Relaxed structures: Fm-3m NaBr(110) on P-4m2 InGaAs2(112) [zincblende (110)]

2 cells of NaBr(110) on 1 of InGaAs2(112), with [001] along [1-10]; the film is strained by −0.1% and −0.9% in the plane and +0.3% along its normal. The learned potential PET-MAD placed the film on the substrate, for up to three pairs of terminations. DFT then relaxed up to 6 Å on each side of the interface, with the rest of the substrate held and the rest of the film rigid, and the same atoms of each slab alone.

The interface (22 As, 18 Br, 11 Ga, 11 In and 18 Na atoms), relaxed in r2SCAN+rVV10:
80
Lattice="5.8388 0 0 0 8.3214 0 0 0 53.76" pbc="T T F"
As 4.31 1.678 6.8
As 4.081 6.077 6.961
In 5.426 3.92 7.54
Ga 5.42 8.002 7.605
In 2.943 1.801 9.075
As 1.466 7.96 9.141
Ga 2.927 5.968 9.151
As 1.476 3.971 9.31
As 4.37 5.916 11.192
As 4.333 1.921 11.334
Ga 5.822 3.903 11.305
In 5.821 8.094 11.31
As 1.46 3.852 13.281
Ga 2.919 1.857 13.365
In 2.919 6.018 13.365
As 1.46 8.183 13.449
As 4.379 1.804 15.361
In 0 3.969 15.445
Ga 0 8.13 15.445
As 4.379 6.135 15.529
As 1.46 8.077 17.441
In 2.919 1.921 17.525
Ga 2.919 6.082 17.525
As 1.46 4.086 17.609
As 4.379 6.028 19.521
Ga 0 4.033 19.605
In 0 8.194 19.605
As 4.379 2.038 19.689
As 1.46 3.98 21.601
Ga 2.919 1.985 21.685
In 2.919 6.145 21.685
As 1.46 8.311 21.769
As 4.354 1.922 23.7
Ga 5.824 8.254 23.739
In 5.83 4.077 23.75
As 4.381 6.251 23.853
As 1.502 8.183 25.704
In 2.943 2.037 25.916
As 1.484 4.21 25.903
Ga 2.951 6.195 25.88
Ga 5.599 4.177 27.618
In 5.632 8.247 27.619
As 4.143 6.123 28.019
As 4.324 2.141 28.116
Br 0.883 4.197 30.13
Br 0.965 8.277 30.231
Na 3.724 4.157 30.299
Na 3.798 8.311 30.324
Na 0.86 2.096 32.223
Na 0.871 6.215 32.266
Br 3.785 2.082 32.356
Br 3.797 6.229 32.359
Br 0.871 0 34.379
Br 0.876 4.151 34.381
Na 3.796 4.155 34.414
Na 3.79 8.319 34.407
Na 0.875 2.076 36.486
Br 3.794 2.076 36.486
Na 0.875 6.237 36.486
Br 3.794 6.237 36.486
Br 0.875 4.157 38.576
Na 3.794 4.157 38.576
Br 0.875 8.318 38.576
Na 3.794 8.318 38.576
Na 0.875 2.076 40.665
Br 3.794 2.076 40.665
Na 0.875 6.237 40.665
Br 3.794 6.237 40.665
Na 3.791 4.158 42.723
Na 3.791 8.319 42.723
Br 0.874 4.156 42.774
Br 0.874 8.316 42.774
Br 3.796 2.078 44.807
Br 3.796 6.238 44.807
Na 0.879 2.08 44.94
Na 0.879 6.241 44.94
Na 3.795 4.158 46.745
Na 3.795 8.319 46.745
Br 0.878 4.156 46.982
Br 0.878 8.317 46.982

The strained slab of Fm-3m NaBr(110) alone (18 Br and 18 Na atoms), relaxed in r2SCAN+rVV10:
36
Lattice="5.8388 0 0 0 8.3214 0 0 0 30.24" pbc="T T F"
Br 0.878 4.157 6.715
Br 0.878 8.318 6.715
Na 3.795 0.001 6.949
Na 3.795 4.162 6.949
Na 0.878 2.08 8.755
Na 0.878 6.241 8.755
Br 3.796 2.081 8.889
Br 3.796 6.242 8.889
Br 0.878 4.159 10.924
Br 0.878 8.32 10.924
Na 3.797 0.001 10.969
Na 3.797 4.162 10.969
Na 0.879 2.08 13.029
Br 3.798 2.08 13.029
Na 0.879 6.241 13.029
Br 3.798 6.241 13.029
Br 0.879 0 15.119
Na 3.798 0 15.119
Br 0.879 4.16 15.119
Na 3.798 4.16 15.119
Na 0.879 2.08 17.208
Br 3.798 2.08 17.208
Na 0.879 6.241 17.208
Br 3.798 6.241 17.208
Na 3.796 0.001 19.266
Br 0.878 4.159 19.317
Na 3.796 4.161 19.266
Br 0.878 8.32 19.317
Br 3.8 2.081 21.35
Br 3.8 6.242 21.35
Na 0.883 2.083 21.483
Na 0.883 6.244 21.483
Na 3.8 0.001 23.288
Na 3.8 4.162 23.288
Br 0.882 4.16 23.525
Br 0.882 8.32 23.525
